Relaxed structures: amorphous Zn60Sn32Al8 oxide

A learned potential made each cell by melting and quenching, and DFT then relaxed it at 0 K.

A cell of the glass, with its volume free (Al4O57Sn13Zn25), relaxed in r2SCAN+rVV10:
99
Lattice="10.7435 0 0 0 10.7435 0 0 0 10.7435" pbc="T T T"
O 2.13 3.777 0.377
O 4.963 4.807 0.43
O 2.724 9.103 0.353
O 0.323 0.983 0.548
O 8.443 9.568 0.504
Al 4.376 8.55 0.583
O 3.819 1.656 0.709
Zn 6.121 6.418 0.903
Zn 8.816 0.724 1.026
Zn 1.901 1.963 0.986
O 1.679 6.359 1.105
O 5.399 9.872 1.068
Sn 5.306 2.978 1.305
Zn 3.271 5.271 1.291
O 10.149 4.813 1.64
Zn 8.254 5.095 1.713
O 10.46 8.122 1.696
O 4.325 7.242 1.776
O 6.639 1.523 1.943
Zn 1.621 8.553 1.873
Zn 8.569 8.396 2.093
O 7.479 6.779 2.306
O 6.73 4.022 2.53
Zn 0.334 6.335 2.64
O 9.261 1.556 2.735
O 3.982 3.868 2.734
Sn 5.778 10.626 2.838
O 1.315 2.046 2.855
Zn 10.571 3.386 2.981
O 7.291 9.321 3.228
Zn 0.192 0.509 3.364
O 1.657 9.896 3.383
Al 4.057 7.6 3.463
O 4.292 1.228 3.571
Sn 7.696 2.595 3.586
O 2.317 7.407 3.702
O 4.488 9.284 3.812
O 1.252 4.482 3.892
Sn 2.656 2.991 4.043
Zn 5.178 4.669 4.174
Zn 6.882 7.416 4.173
O 9.115 3.814 4.275
O 10.336 6.961 4.311
O 5.114 6.558 4.365
O 6.948 0.925 4.493
Sn 3.168 10.623 4.631
O 10.152 10.064 4.711
Zn 8.305 10.202 4.678
Zn 2.293 5.751 4.862
Sn 0.7 8.508 5.014
O 6.228 3.327 5.231
Zn 9.476 5.453 5.252
O 2.182 1.53 5.35
O 3.481 4.264 5.46
O 7.736 6.347 5.682
Al 5.865 1.65 5.762
O 7.206 9.064 5.803
O 2.146 9.591 6.044
O 4.669 0.329 6.075
O 1.806 6.981 6.207
Zn 6.699 4.85 6.582
O 10.259 8.097 6.91
Sn 8.281 7.916 7.035
Zn 3.185 8.221 6.981
O 6.795 1.176 7.169
O 10.065 5.253 7.205
O 5.009 8.284 7.215
Zn 2.248 1.243 7.252
Sn 6.022 10.014 7.301
Zn 3.449 4.341 7.505
O 0.393 1.775 7.765
Zn 0.383 3.66 7.866
O 5.152 5.221 7.854
Sn 0.733 6.708 7.889
O 3.665 2.462 7.987
O 7.588 3.852 8.042
O 1.758 4.994 8.406
O 7.608 6.648 8.379
O 7.629 9.318 8.369
Zn 5.571 6.995 8.514
Zn 7.423 2.037 8.745
O 2.169 7.928 8.655
O 2.521 0.24 8.978
Sn 8.764 5.15 9.014
O 5.325 10.476 9.156
Sn 10.553 0.874 9.416
O 0.205 9.644 9.399
Sn 4.223 1.323 9.52
Zn 5.917 4.391 9.451
Al 1.957 9.412 9.549
O 10.172 3.83 9.649
O 10.317 6.589 9.665
O 8.676 1.213 9.862
O 5.875 2.496 10.029
Zn 6.802 9.508 10.229
O 5.55 7.762 10.252
O 7.551 5.129 10.609
Zn 9.949 8.462 10.564
Sn 0.671 5.003 10.736

A cell of the glass, with its volume free (Al2O56Sn14Zn25), relaxed in r2SCAN+rVV10:
97
Lattice="10.6734 0 0 0 10.6734 0 0 0 10.6734" pbc="T T T"
O 3.951 1.705 0.001
O 3.804 9.208 0.026
O 7.515 5.015 0.434
Zn 9.945 1.549 0.536
Sn 1.782 5.716 0.512
O 5.654 7.223 0.7
Zn 10.321 8.624 0.773
O 6.328 2.133 0.911
Sn 2.444 0.952 1.009
Zn 7.545 6.872 1.114
Zn 2.418 8.509 1.142
O 10.546 5.569 1.222
O 7.002 9.845 1.151
O 9.107 3.057 1.305
Zn 4.319 3.269 1.299
Zn 5.182 9.1 1.44
O 2.62 4.231 1.475
O 0.7 1.63 1.96
Sn 7.328 3.555 1.978
O 2.847 6.863 2.105
Zn 4.771 6.236 2.209
O 1.945 10.042 2.165
Zn 6.161 0.735 2.314
O 5.448 4.413 2.54
O 10.018 9.433 2.462
O 3.289 1.981 2.599
Zn 8.17 9.175 2.702
Zn 1.691 3.185 2.825
O 8.518 7.177 2.81
O 4.689 10.231 2.948
Sn 10.02 5.643 3.211
Sn 0.322 0.183 3.398
O 8.139 4.763 3.38
O 5.876 7.39 3.473
O 6.848 2.306 3.573
O 7.225 10.342 3.848
O 0.55 4.235 3.915
O 9.45 1.364 4.004
Zn 2.364 7.085 3.952
O 0.492 7.171 4.019
Zn 3.572 0.85 4.139
Zn 5.655 9.167 4.3
Zn 5.511 3.586 4.418
Sn 7.364 6.436 4.442
Al 7.835 1.15 4.528
O 1.255 1.477 4.723
Zn 10.398 2.821 4.95
O 0.215 9.692 5.23
O 4.559 2.199 5.292
O 9.261 5.964 5.271
O 3.636 7.327 5.281
O 5.997 5.299 5.484
O 8.017 8.128 5.536
Sn 10.065 7.903 5.613
O 2.993 10.55 5.72
O 7.512 1.222 6.247
O 5.556 9.553 6.182
Zn 5.594 0.854 6.446
Sn 1.222 0.413 6.51
O 9.517 3.35 6.539
Zn 3.679 9.049 6.534
Sn 4.507 6.141 6.615
Zn 3.511 2.629 6.875
Zn 9.689 5.142 7.035
Zn 7.139 9.048 7.107
O 3.508 4.574 7.164
O 0.067 7.009 7.348
O 10.136 0.726 7.511
O 1.735 2.195 7.481
Sn 8.629 2.017 7.786
O 3.556 7.66 7.86
O 4.676 1.469 7.991
O 1.482 9.644 7.955
O 8.732 9.074 8.178
O 7.039 3.189 8.346
O 5.779 6.348 8.263
Zn 1.611 7.789 8.47
O 8.743 5.485 8.755
Zn 9.277 7.341 8.79
Al 0.978 2.666 9.019
O 6.155 8.972 8.996
Zn 3.419 4.513 9.101
Zn 0.14 10.4 9.072
O 7.419 0.857 9.177
Sn 6.811 4.931 9.214
O 9.876 2.813 9.31
Sn 5.689 1.947 9.593
O 1.51 4.281 9.582
Sn 4.699 7.74 9.597
O 5.115 3.963 9.907
O 3.362 6.242 10.031
Sn 7.806 9.69 9.954
O 1.227 1.243 10.081
O 1.083 7.646 10.47
Zn 9.516 4.388 10.552
O 8.69 7.878 10.606
O 9.653 10.404 10.573

A cell of the glass, with its volume free (Al4O57Sn13Zn25), relaxed in r2SCAN+rVV10:
99
Lattice="10.6596 0 0 0 10.6596 0 0 0 10.6596" pbc="T T T"
O 3.37 6.995 0.088
Zn 7.231 4.615 0.443
Sn 9.351 2.24 0.529
Zn 1.526 3.528 0.542
Zn 5.213 6.955 0.528
Sn 6.491 10.285 0.531
O 1.249 5.474 0.642
O 1.088 9.063 0.637
Zn 4.507 2.702 0.744
O 4.504 9.624 0.762
Sn 1.468 0.437 0.878
O 8.596 6.148 0.875
O 6.971 8.381 0.954
O 2.505 2.003 1.441
O 7.674 2.931 1.522
Zn 10.284 5.528 1.602
O 10.274 0.746 1.674
O 10.408 3.533 1.727
O 6.156 5.903 1.955
Zn 2.628 6.154 1.989
Al 3.853 9.341 2.348
O 7.298 0.271 2.376
Sn 7.78 7.244 2.446
O 4.962 2.185 2.545
Zn 0.628 8.465 2.462
O 9.284 8.682 2.516
O 2.293 10.15 2.679
O 3.689 4.666 2.796
O 3.811 7.619 2.797
O 0.747 6.643 3
Zn 3.182 2.84 3.15
Sn 9.174 10.552 3.132
Sn 6.835 2.158 3.177
Al 5.311 5.063 3.305
Zn 10.638 2.921 3.545
O 4.884 9.8 3.643
O 8.831 6.215 3.877
O 9.054 1.714 4.005
O 6.614 4.029 3.956
O 6.873 8.039 4.039
O 1.67 2.233 4.195
O 0.2 10.013 4.219
Sn 1.966 0.338 4.612
Al 0.025 6.179 4.567
Sn 4.858 7.997 4.566
O 10.317 4.397 4.749
Zn 8.343 4.509 4.755
O 5.133 5.994 4.843
O 6.678 1.457 5.049
Zn 5.485 0.076 5.206
Zn 8.086 7.495 5.446
O 3.657 0.592 5.598
O 1.521 5.769 5.555
O 3.03 8.248 5.604
O 10.048 7.493 5.816
Zn 8.933 1.644 6.054
Zn 10.51 9.388 6.11
O 5.643 9.026 6.226
O 8.192 3.54 6.404
O 8.844 10.301 6.431
Zn 6.466 2.623 6.543
Zn 0.713 4.192 6.512
Al 5.671 5.633 6.497
O 1.407 10.504 6.644
Zn 3.32 9.779 6.85
Sn 2.532 6.747 6.885
O 7.056 6.676 6.871
O 5.247 4.008 7.013
O 0.05 2.417 7.137
O 4.485 6.636 7.379
Zn 10.006 6.911 7.737
O 7.396 1.418 7.844
O 2.538 4.99 8.006
O 10.452 5.16 7.988
Sn 5.794 8.094 8.036
Zn 9.161 3.799 8.052
O 3.205 2.016 8.207
Sn 1.203 1.25 8.291
O 1.47 7.599 8.396
Sn 8.445 10.423 8.425
O 4.144 9.284 8.504
Sn 4.063 3.845 8.665
O 10.41 10.575 8.791
O 9.2 8.26 8.877
O 6.774 9.534 9.109
Zn 4.149 0.533 9.184
Zn 6.893 2.317 9.453
O 6.24 6.809 9.523
Zn 0.316 8.86 9.535
O 2.286 0.03 9.697
Zn 2.006 5.974 9.671
O 8.544 3.48 9.82
O 5.78 3.849 9.863
Zn 7.991 7.413 10.089
Zn 3.071 8.758 10.113
O 0.547 2.039 10.176
O 8.212 0.617 10.394
O 5.483 1.2 10.375
O 3.289 3.902 10.462

A cell of the glass, with its volume free (Al4O57Sn13Zn25), relaxed in r2SCAN+rVV10:
99
Lattice="10.6413 0 0 0 10.6413 0 0 0 10.6413" pbc="T T T"
Al 3.801 4.227 0.015
O 4.652 7.519 0.47
Zn 4.69 1.311 0.586
Sn 1.617 1.574 0.602
Sn 7.045 3.32 0.641
O 8.283 9.571 0.597
O 0.323 10.508 0.888
O 0.864 7.221 1.544
Zn 1.557 9.115 1.454
O 3.185 4.577 1.626
O 3.117 0.716 1.664
Al 9.347 10.469 1.662
O 5.653 2.474 1.87
Zn 2.729 6.571 1.942
Sn 4.841 9.007 1.887
O 8.788 1.481 2.042
O 0.823 2.259 2.28
O 8.065 3.92 2.292
O 3.043 8.576 2.492
O 6.364 10.128 2.459
O 10.547 4.603 2.6
Al 9.799 2.976 2.664
Zn 10.175 6.438 2.732
Zn 6.937 1.253 2.827
Zn 4.556 3.721 2.955
Zn 1.689 4.035 3.074
Zn 7.518 8.551 3.138
O 9.278 9.455 3.138
O 5.7 7.795 3.254
Zn 2.808 1.027 3.535
Al 7.523 5.024 3.549
O 8.29 6.649 3.487
O 5.765 5.057 3.656
O 3.039 6.071 3.838
O 3.136 2.902 4.018
O 0.251 7.378 4.337
O 1.411 10.425 4.348
O 6.508 1.977 4.532
O 9.949 2.698 4.504
Sn 4.831 6.633 4.613
Sn 10.389 9.3 4.829
O 4.081 0.125 4.873
O 7.981 4.43 5.165
O 1.214 4.699 5.171
Zn 0.535 1.494 5.415
Zn 8.244 2.36 5.373
Sn 1.787 6.639 5.373
Zn 8.322 6.886 5.517
O 9.586 0.353 5.676
Zn 2.96 3.762 5.719
O 3.498 7.868 5.688
Zn 10.021 4.398 5.767
Sn 5.662 0.825 5.879
O 6.403 6.856 5.927
Sn 2.731 9.78 6.002
O 6.643 9.765 6.022
O 4.352 5.147 6.147
O 9.074 8.548 6.248
Zn 6.338 4.836 6.288
O 1.086 8.688 6.398
O 1.901 0.907 6.662
O 7.454 1.494 7.005
O 9.335 6.019 6.953
Zn 6.093 8.299 7.224
Sn 8.396 10.29 7.176
O 4.82 1.929 7.349
O 1.67 6.194 7.389
O 2.467 3.334 7.536
Zn 10.544 7.475 7.499
O 10.082 3.625 7.682
Zn 3.661 5.945 7.814
O 3.817 9.992 7.806
O 6.924 4.348 7.999
Sn 3.041 1.53 8.225
Zn 6.46 2.538 8.357
O 4.882 7.346 8.453
Sn 1.199 4.411 8.622
O 7.251 9.29 8.577
O 9.562 0.38 8.671
Sn 8.707 5.055 8.669
Zn 9.735 2.198 9.066
O 10.23 8.301 9.174
Zn 0.451 9.986 9.395
O 2.913 5.216 9.514
O 10.513 5.561 9.537
Sn 3.889 8.778 9.489
O 2.039 0.456 9.563
O 7.759 6.462 9.776
O 0.768 2.841 9.93
Zn 8.458 8.222 9.866
O 8.567 3.507 10.033
O 6.487 1.703 10.104
O 3.533 2.521 10.148
Zn 5.885 6.412 10.069
O 2.076 8.502 10.109
Zn 6.966 10.475 10.173
Zn 0.7 7.083 10.293
O 5.558 4.56 10.64
O 4.981 10.059 10.631

A cell of the glass, with its volume free (Al2O56Sn14Zn25), relaxed in r2SCAN+rVV10:
97
Lattice="10.5914 0 0 0 10.5914 0 0 0 10.5914" pbc="T T T"
O 6.008 3.207 0.091
Zn 1.822 4.264 0.095
O 6.308 0.341 0.227
Zn 9.794 2.508 0.298
Zn 4.805 4.828 0.251
O 4.062 6.564 0.317
Sn 4.814 1.671 0.41
O 8.533 9.142 0.363
O 6.987 5.572 0.556
O 3.509 3.434 0.707
O 0.007 0.817 0.793
Zn 6.043 7.218 0.872
O 3.097 0.741 0.981
Sn 2.249 7.401 0.972
O 0.535 8.564 0.974
Zn 7.222 10.13 1.68
O 9.214 3.647 1.803
Zn 9.466 8.015 1.791
O 1.288 3.59 1.944
Zn 7.604 4.984 2.2
O 6.634 8.422 2.243
Zn 3.145 10.033 2.39
O 3.535 8.089 2.47
O 4.916 2.176 2.574
O 9.1 6.31 2.65
O 1.424 6.367 2.589
Zn 0.622 0.893 2.656
Sn 3.127 3.161 2.729
Sn 0.009 4.939 2.677
O 7.366 0.781 3.14
Zn 8.487 2.532 3.295
O 1.449 9.874 3.349
O 3.801 4.834 3.645
O 4.682 10.244 3.599
O 7.168 3.858 3.706
O 6.332 6.425 3.744
Sn 5.304 8.296 3.735
O 9.377 8.856 3.687
O 2.144 1.806 3.774
O 9.828 1.317 4.034
Zn 2.763 6.605 3.97
Zn 8.117 7.212 4.237
Sn 5.667 1.279 4.293
O 10.533 4.323 4.558
Sn 5.618 4.746 4.609
Sn 8.438 10.419 4.669
Sn 0.604 8.909 4.815
O 6.821 9.079 5.024
O 4.081 7.513 5.085
Zn 0.299 2.551 5.246
Zn 2.731 0.683 5.285
O 5.078 2.925 5.32
O 1.278 7.13 5.353
O 7.379 1.204 5.686
Zn 10.523 5.75 5.889
O 4.571 0.591 6.046
O 8.908 6.844 5.951
O 9.823 9.876 6.095
O 1.903 9.715 6.164
O 5.693 5.593 6.404
O 1.701 1.93 6.476
Zn 3.021 8.106 6.589
Zn 5.827 9.475 6.734
O 9.74 2.27 7
Zn 0.505 0.53 7.206
Zn 7.33 6.427 7.189
Zn 9.232 8.327 7.289
Sn 4.867 2.091 7.383
O 0.726 5.02 7.506
O 3.715 3.752 7.58
Al 4.451 5.332 7.641
Sn 8.029 1.592 7.731
Zn 1.832 3.381 7.746
O 6.585 3.049 7.791
O 7.341 8.369 7.759
O 4.304 8.939 7.855
O 6.389 0.399 8.037
O 3.264 6.594 8.04
Zn 9.855 3.951 8.216
O 8.424 5.317 8.347
Zn 1.146 6.608 8.615
O 10.561 8.162 8.628
Zn 3.12 10.155 8.843
O 8.889 10.583 8.803
O 1.206 0.109 8.967
O 5.509 5.454 9.003
O 3.954 1.375 9.076
Al 4.189 7.68 9.297
O 8.596 2.828 9.44
Sn 7.104 9.6 9.403
O 0.921 3.009 9.544
Sn 7.141 4.32 9.464
O 5.73 8.306 9.95
O 2.828 8.601 10.022
Sn 10.391 9.66 10.031
Zn 1.739 1.422 10.356
O 1.27 6.017 10.448

A cell of the glass, with its volume free (Al4O57Sn13Zn25), relaxed in r2SCAN+rVV10:
99
Lattice="10.6142 0 0 0 10.6142 0 0 0 10.6142" pbc="T T T"
O 1.065 2.978 0.198
O 9.143 7.287 0.181
Zn 8.159 0.834 0.29
O 6.295 4.949 0.392
O 9.293 9.834 0.506
O 3.459 4.749 0.722
Sn 4.95 0.576 1.044
Sn 7.681 8.438 1.021
O 2.964 1.55 1.219
Zn 10.302 6.02 1.151
O 9.171 2.134 1.256
Sn 4.971 6.105 1.26
O 5.581 2.38 1.524
O 6.815 10.305 1.472
Sn 2.192 3.549 1.731
O 0.763 8.276 1.665
O 6.292 7.443 2.126
Zn 2.077 7.156 2.276
O 1.194 5.372 2.378
Zn 10.205 9.628 2.352
Zn 2.376 0.369 2.7
O 4.228 10.228 2.652
O 9.244 6.113 2.836
O 3.833 6.858 2.807
O 8.579 8.724 2.934
Zn 9.84 1.857 3.032
Al 5.189 3.087 3.058
O 5.72 4.788 3.056
O 0.805 3.028 3.228
O 0.561 0.273 3.282
Zn 7.517 5.321 3.277
Zn 4.988 8.466 3.305
O 3.501 3.597 3.35
Zn 7.503 10.41 3.379
O 8.706 3.808 3.928
Sn 10.536 4.82 3.992
Zn 4.279 5.44 4.188
Al 9.026 7.473 4.167
O 8.497 1.12 4.255
O 5.73 1.942 4.292
O 2.77 0.984 4.645
O 6.241 9.648 4.611
Zn 2.341 2.847 4.774
O 7.682 6.543 4.907
O 10.518 6.697 4.922
O 3.848 8.983 4.896
Sn 4.643 0.273 5.003
Zn 0.99 0.178 5.218
Sn 7.619 2.656 5.27
O 3.295 6.207 5.547
O 1.015 4.093 5.609
O 9.038 8.764 5.575
O 6.352 4.204 5.862
Zn 6.875 8.471 6.032
O 1.297 9.104 6.035
O 10.335 1.111 6.303
O 3.437 3.359 6.44
Sn 2.976 8.064 6.38
Zn 8.673 0.067 6.542
O 9.015 3.72 6.613
Sn 7.731 5.473 6.695
Sn 10.475 7.855 6.703
O 4.523 0.713 6.94
O 7.332 1.555 6.875
Sn 2.373 5.039 6.934
O 6.496 7 7.238
Sn 0.16 2.683 7.407
O 1.54 6.882 7.357
Al 3.563 2.024 7.649
Zn 5.25 4.2 7.617
O 7.294 9.697 7.578
O 9.237 6.47 7.661
O 4.012 8.548 7.942
O 1.904 1.687 8.132
O 1.031 4.302 8.249
O 3.871 5.542 8.245
Zn 6.007 0.391 8.321
Zn 7.838 2.711 8.384
O 10.004 8.848 8.433
O 7.122 4.574 8.465
Zn 8.068 8.227 8.534
Zn 5.211 7.184 8.703
O 4.591 2.79 8.827
O 9.668 2.269 9.04
Zn 10.437 5.614 8.966
O 6.885 1.603 9.732
Zn 3.382 9.083 9.696
Zn 2.771 5.896 9.851
O 6.817 7.698 9.922
O 4.674 10.51 9.87
Zn 7.752 5.706 10.029
Zn 1.861 1.259 10.073
O 1.017 6.675 10.113
O 1.699 9.908 10.134
Zn 5.732 3.223 10.313
Sn 0.192 8.594 10.28
O 9.457 4.712 10.46
O 4.068 7.315 10.494
Al 9.947 3.036 10.613
